Relaxed structures from a DFT study of SiCl4 adsorbed on Si-terminated tetragonal MoSi2(112)

They can include metastable forms and reference structures, such as a clean host or a free molecule. Learned potentials proposed many of the starting structures, and made any amorphous part.

A slab (Cl4Mo24Si61), relaxed in rev-vdW-DF2 with the first 48 atoms held:
89
Lattice="12.8556 0 0 -3.222 9.6417 0 0 0 27.5" pbc="T T F"
Si 3.178 3.18 6
Si 9.606 3.18 6
Si -0.039 6.394 6
Si 6.389 6.394 6
Si 3.172 9.608 6
Si 9.6 9.608 6
Si 5.609 2.397 6.673
Si 12.036 2.397 6.673
Si 2.392 5.611 6.673
Si 8.82 5.611 6.673
Si -0.825 8.825 6.673
Si 5.603 8.825 6.673
Mo 1.581 1.583 7.321
Mo 8.009 1.583 7.321
Mo 4.793 4.797 7.321
Mo 11.22 4.797 7.321
Mo 1.576 8.011 7.321
Mo 8.004 8.011 7.321
Si 3.982 0.769 7.968
Si 10.41 0.769 7.968
Si 0.765 3.983 7.968
Si 7.193 3.983 7.968
Si 3.977 7.197 7.968
Si 10.404 7.197 7.968
Si 3.196 3.199 8.641
Si 9.624 3.199 8.641
Si -0.02 6.413 8.641
Si 6.407 6.413 8.641
Si 3.191 9.627 8.641
Si 9.619 9.627 8.641
Mo 5.597 2.385 9.289
Mo 12.024 2.385 9.289
Mo 2.38 5.599 9.289
Mo 8.808 5.599 9.289
Mo -0.836 8.813 9.289
Mo 5.591 8.813 9.289
Si 1.57 1.571 9.937
Si 7.997 1.571 9.937
Si 4.781 4.785 9.937
Si 11.209 4.785 9.937
Si 1.564 7.999 9.937
Si 7.992 7.999 9.937
Si 4 0.787 10.609
Si 10.428 0.787 10.609
Si 0.784 4.001 10.609
Si 7.212 4.001 10.609
Si 3.995 7.215 10.609
Si 10.423 7.215 10.609
Mo 3.188 3.19 11.261
Mo 9.617 3.189 11.263
Mo -0.028 6.404 11.263
Mo 6.401 6.403 11.263
Mo 3.183 9.617 11.258
Mo 9.611 9.617 11.262
Si 5.601 8.834 11.844
Si 5.609 2.403 11.851
Si 12.037 2.404 11.851
Si 2.392 5.618 11.852
Si 8.82 5.616 11.852
Si -0.824 8.831 11.852
Si 1.591 1.572 12.731
Si 8.019 1.572 12.735
Si 4.801 4.784 12.729
Si 11.231 4.786 12.732
Si 1.585 8.001 12.735
Si 8.017 7.998 12.725
Mo 4.024 0.809 13.164
Mo 10.454 0.809 13.166
Mo 0.808 4.023 13.168
Mo 7.236 4.021 13.169
Mo -2.409 7.236 13.168
Mo 4.02 7.236 13.161
Si 3.22 3.155 13.86
Si 9.649 3.152 13.862
Si 0.005 6.371 13.862
Si 6.43 6.359 13.86
Si 3.218 9.581 13.852
Si 9.643 9.582 13.859
Si -0.615 2.31 14.329
Si 5.811 2.306 14.329
Si 2.6 5.526 14.33
Si 9.029 5.52 14.332
Si -0.629 8.746 14.332
Si 5.827 8.722 14.309
Cl 2.03 8.558 17.193
Cl 7.806 1.035 17.41
Cl 5.118 7.403 17.671
Si 3.819 8.916 18.099
Cl 3.556 9.032 20.113

A slab (Cl4Mo24Si61), relaxed in rev-vdW-DF2 with the first 48 atoms held:
89
Lattice="12.8556 0 0 -3.222 9.6417 0 0 0 27.5" pbc="T T F"
Si 3.178 3.18 6
Si 9.606 3.18 6
Si -0.039 6.394 6
Si 6.389 6.394 6
Si 3.172 9.608 6
Si 9.6 9.608 6
Si 5.609 2.397 6.673
Si 12.036 2.397 6.673
Si 2.392 5.611 6.673
Si 8.82 5.611 6.673
Si -0.825 8.825 6.673
Si 5.603 8.825 6.673
Mo 1.581 1.583 7.321
Mo 8.009 1.583 7.321
Mo 4.793 4.797 7.321
Mo 11.22 4.797 7.321
Mo 1.576 8.011 7.321
Mo 8.004 8.011 7.321
Si 3.982 0.769 7.968
Si 10.41 0.769 7.968
Si 0.765 3.983 7.968
Si 7.193 3.983 7.968
Si 3.977 7.197 7.968
Si 10.404 7.197 7.968
Si 3.196 3.199 8.641
Si 9.624 3.199 8.641
Si -0.02 6.413 8.641
Si 6.407 6.413 8.641
Si 3.191 9.627 8.641
Si 9.619 9.627 8.641
Mo 5.597 2.385 9.289
Mo 12.024 2.385 9.289
Mo 2.38 5.599 9.289
Mo 8.808 5.599 9.289
Mo -0.836 8.813 9.289
Mo 5.591 8.813 9.289
Si 1.57 1.571 9.937
Si 7.997 1.571 9.937
Si 4.781 4.785 9.937
Si 11.209 4.785 9.937
Si 1.564 7.999 9.937
Si 7.992 7.999 9.937
Si 4 0.787 10.609
Si 10.428 0.787 10.609
Si 0.784 4.001 10.609
Si 7.212 4.001 10.609
Si 3.995 7.215 10.609
Si 10.423 7.215 10.609
Mo 3.19 3.189 11.265
Mo 9.616 3.189 11.262
Mo -0.029 6.404 11.264
Mo 6.4 6.403 11.262
Mo 3.183 9.618 11.261
Mo 9.611 9.617 11.262
Si 2.389 5.62 11.839
Si 5.605 8.832 11.85
Si 5.609 2.402 11.853
Si 12.036 2.403 11.851
Si 8.82 5.617 11.852
Si -0.824 8.831 11.851
Si 1.59 1.571 12.728
Si 8.02 1.573 12.729
Si 4.807 4.785 12.726
Si 11.23 4.786 12.731
Si 1.585 8 12.735
Si 8.014 7.999 12.732
Mo 4.025 0.808 13.169
Mo 10.452 0.808 13.168
Mo 0.807 4.021 13.164
Mo 7.235 4.022 13.169
Mo -2.409 7.236 13.168
Mo 4.02 7.237 13.159
Si 3.217 3.146 13.866
Si 9.649 3.154 13.86
Si 0.006 6.364 13.864
Si 6.43 6.369 13.86
Si 3.219 9.581 13.857
Si 9.643 9.582 13.86
Si -0.609 2.308 14.33
Si 5.816 2.307 14.335
Si 2.612 5.513 14.297
Si 9.027 5.522 14.331
Si -0.62 8.735 14.328
Si 5.802 8.739 14.328
Cl 2.041 8.506 17.168
Cl 4.851 6.751 17.588
Cl 1.895 5.222 17.675
Si 2.901 6.937 18.144
Cl 2.795 7.246 20.152

A slab (Cl4Mo24Si61), relaxed in rev-vdW-DF2 with the first 48 atoms held:
89
Lattice="12.8556 0 0 -3.222 9.6417 0 0 0 27.5" pbc="T T F"
Si 3.178 3.18 6
Si 9.606 3.18 6
Si -0.039 6.394 6
Si 6.389 6.394 6
Si 3.172 9.608 6
Si 9.6 9.608 6
Si 5.609 2.397 6.673
Si 12.036 2.397 6.673
Si 2.392 5.611 6.673
Si 8.82 5.611 6.673
Si -0.825 8.825 6.673
Si 5.603 8.825 6.673
Mo 1.581 1.583 7.321
Mo 8.009 1.583 7.321
Mo 4.793 4.797 7.321
Mo 11.22 4.797 7.321
Mo 1.576 8.011 7.321
Mo 8.004 8.011 7.321
Si 3.982 0.769 7.968
Si 10.41 0.769 7.968
Si 0.765 3.983 7.968
Si 7.193 3.983 7.968
Si 3.977 7.197 7.968
Si 10.404 7.197 7.968
Si 3.196 3.199 8.641
Si 9.624 3.199 8.641
Si -0.02 6.413 8.641
Si 6.407 6.413 8.641
Si 3.191 9.627 8.641
Si 9.619 9.627 8.641
Mo 5.597 2.385 9.289
Mo 12.024 2.385 9.289
Mo 2.38 5.599 9.289
Mo 8.808 5.599 9.289
Mo -0.836 8.813 9.289
Mo 5.591 8.813 9.289
Si 1.57 1.571 9.937
Si 7.997 1.571 9.937
Si 4.781 4.785 9.937
Si 11.209 4.785 9.937
Si 1.564 7.999 9.937
Si 7.992 7.999 9.937
Si 4 0.787 10.609
Si 10.428 0.787 10.609
Si 0.784 4.001 10.609
Si 7.212 4.001 10.609
Si 3.995 7.215 10.609
Si 10.423 7.215 10.609
Mo 3.189 3.189 11.263
Mo 9.616 3.19 11.261
Mo -0.027 6.403 11.263
Mo 6.4 6.404 11.263
Mo 3.183 9.617 11.262
Mo 9.611 9.617 11.259
Si -0.827 8.834 11.844
Si 5.61 2.404 11.851
Si 12.037 2.403 11.851
Si 2.393 5.616 11.852
Si 8.82 5.618 11.852
Si 5.604 8.831 11.852
Si 1.591 1.572 12.735
Si 8.019 1.572 12.731
Si 4.803 4.786 12.733
Si 11.229 4.784 12.729
Si 1.589 7.998 12.725
Si 8.013 8.001 12.735
Mo 4.026 0.809 13.165
Mo 10.451 0.809 13.164
Mo 0.808 4.021 13.168
Mo 7.236 4.023 13.168
Mo -2.408 7.235 13.162
Mo 4.018 7.236 13.168
Si 3.221 3.153 13.862
Si 9.648 3.156 13.86
Si 0.001 6.36 13.861
Si 6.433 6.371 13.861
Si 3.215 9.583 13.859
Si 9.645 9.582 13.852
Si -0.619 2.308 14.328
Si 5.811 2.311 14.329
Si 2.599 5.521 14.332
Si 9.026 5.528 14.332
Si -0.602 8.723 14.308
Si 5.798 8.746 14.332
Cl 8.47 8.641 17.206
Cl 1.391 1.123 17.391
Cl -1.296 7.492 17.68
Si -2.592 9.01 18.1
Cl -2.846 9.145 20.113

A slab (Cl4Mo24Si61), relaxed in rev-vdW-DF2 with the first 48 atoms held:
89
Lattice="12.8556 0 0 -3.222 9.6417 0 0 0 27.5" pbc="T T F"
Si 3.178 3.18 6
Si 9.606 3.18 6
Si -0.039 6.394 6
Si 6.389 6.394 6
Si 3.172 9.608 6
Si 9.6 9.608 6
Si 5.609 2.397 6.673
Si 12.036 2.397 6.673
Si 2.392 5.611 6.673
Si 8.82 5.611 6.673
Si -0.825 8.825 6.673
Si 5.603 8.825 6.673
Mo 1.581 1.583 7.321
Mo 8.009 1.583 7.321
Mo 4.793 4.797 7.321
Mo 11.22 4.797 7.321
Mo 1.576 8.011 7.321
Mo 8.004 8.011 7.321
Si 3.982 0.769 7.968
Si 10.41 0.769 7.968
Si 0.765 3.983 7.968
Si 7.193 3.983 7.968
Si 3.977 7.197 7.968
Si 10.404 7.197 7.968
Si 3.196 3.199 8.641
Si 9.624 3.199 8.641
Si -0.02 6.413 8.641
Si 6.407 6.413 8.641
Si 3.191 9.627 8.641
Si 9.619 9.627 8.641
Mo 5.597 2.385 9.289
Mo 12.024 2.385 9.289
Mo 2.38 5.599 9.289
Mo 8.808 5.599 9.289
Mo -0.836 8.813 9.289
Mo 5.591 8.813 9.289
Si 1.57 1.571 9.937
Si 7.997 1.571 9.937
Si 4.781 4.785 9.937
Si 11.209 4.785 9.937
Si 1.564 7.999 9.937
Si 7.992 7.999 9.937
Si 4 0.787 10.609
Si 10.428 0.787 10.609
Si 0.784 4.001 10.609
Si 7.212 4.001 10.609
Si 3.995 7.215 10.609
Si 10.423 7.215 10.609
Mo 3.188 3.19 11.259
Mo 9.616 3.189 11.262
Mo -0.029 6.404 11.261
Mo 6.4 6.403 11.263
Mo 3.185 9.617 11.263
Mo 9.611 9.618 11.263
Si 5.606 2.406 11.842
Si 2.392 5.617 11.85
Si 12.037 2.403 11.853
Si 8.821 5.618 11.851
Si -0.825 8.831 11.853
Si 5.604 8.83 11.852
Si 1.591 1.573 12.734
Si 8.023 1.571 12.725
Si 4.803 4.787 12.735
Si 11.23 4.786 12.732
Si 1.584 7.998 12.729
Si 8.014 8 12.732
Mo 4.024 0.808 13.162
Mo 10.452 0.808 13.168
Mo 0.807 4.023 13.164
Mo 7.238 4.023 13.165
Mo -2.409 7.237 13.168
Mo 4.019 7.235 13.168
Si 3.223 3.154 13.853
Si 9.649 3.155 13.86
Si 0.003 6.37 13.86
Si 6.432 6.366 13.862
Si 3.212 9.573 13.862
Si 9.644 9.584 13.861
Si -0.618 2.315 14.334
Si 5.832 2.295 14.305
Si 2.592 5.523 14.325
Si 9.023 5.524 14.329
Si -0.618 8.741 14.333
Si 5.81 8.735 14.332
Cl 2.176 2.479 17.285
Cl 4.749 4.589 17.299
Cl 5.268 1.327 17.713
Si 3.998 2.875 18.106
Cl 3.81 3.101 20.119

A slab (Cl4Mo24Si61), relaxed in rev-vdW-DF2 with the first 48 atoms held:
89
Lattice="12.8556 0 0 -3.222 9.6417 0 0 0 27.5" pbc="T T F"
Si 3.178 3.18 6
Si 9.606 3.18 6
Si -0.039 6.394 6
Si 6.389 6.394 6
Si 3.172 9.608 6
Si 9.6 9.608 6
Si 5.609 2.397 6.673
Si 12.036 2.397 6.673
Si 2.392 5.611 6.673
Si 8.82 5.611 6.673
Si -0.825 8.825 6.673
Si 5.603 8.825 6.673
Mo 1.581 1.583 7.321
Mo 8.009 1.583 7.321
Mo 4.793 4.797 7.321
Mo 11.22 4.797 7.321
Mo 1.576 8.011 7.321
Mo 8.004 8.011 7.321
Si 3.982 0.769 7.968
Si 10.41 0.769 7.968
Si 0.765 3.983 7.968
Si 7.193 3.983 7.968
Si 3.977 7.197 7.968
Si 10.404 7.197 7.968
Si 3.196 3.199 8.641
Si 9.624 3.199 8.641
Si -0.02 6.413 8.641
Si 6.407 6.413 8.641
Si 3.191 9.627 8.641
Si 9.619 9.627 8.641
Mo 5.597 2.385 9.289
Mo 12.024 2.385 9.289
Mo 2.38 5.599 9.289
Mo 8.808 5.599 9.289
Mo -0.836 8.813 9.289
Mo 5.591 8.813 9.289
Si 1.57 1.571 9.937
Si 7.997 1.571 9.937
Si 4.781 4.785 9.937
Si 11.209 4.785 9.937
Si 1.564 7.999 9.937
Si 7.992 7.999 9.937
Si 4 0.787 10.609
Si 10.428 0.787 10.609
Si 0.784 4.001 10.609
Si 7.212 4.001 10.609
Si 3.995 7.215 10.609
Si 10.423 7.215 10.609
Mo 3.188 3.189 11.262
Mo 9.616 3.19 11.259
Mo -0.028 6.403 11.263
Mo 6.399 6.404 11.261
Mo 3.183 9.618 11.263
Mo 9.613 9.617 11.263
Si 12.034 2.406 11.844
Si 5.61 2.403 11.852
Si 2.393 5.618 11.851
Si 8.82 5.617 11.851
Si -0.824 8.83 11.852
Si 5.603 8.832 11.852
Si 1.594 1.571 12.726
Si 8.018 1.573 12.736
Si 4.802 4.787 12.731
Si 11.229 4.786 12.735
Si 1.586 8 12.732
Si 8.012 7.998 12.729
Mo 4.024 0.808 13.168
Mo 10.453 0.808 13.161
Mo 0.809 4.023 13.166
Mo 7.235 4.023 13.164
Mo -2.409 7.235 13.169
Mo 4.019 7.237 13.168
Si 3.22 3.155 13.859
Si 9.65 3.154 13.853
Si 0.004 6.367 13.861
Si 6.431 6.37 13.86
Si 3.216 9.586 13.861
Si 9.64 9.574 13.86
Si -0.597 2.296 14.31
Si 5.801 2.32 14.332
Si 2.594 5.526 14.329
Si 9.019 5.522 14.329
Si -0.617 8.735 14.332
Si 5.808 8.742 14.331
Cl 8.421 2.142 17.195
Cl 10.986 4.246 17.416
Cl 11.502 0.969 17.673
Si 10.212 2.489 18.102
Cl 9.949 2.606 20.115
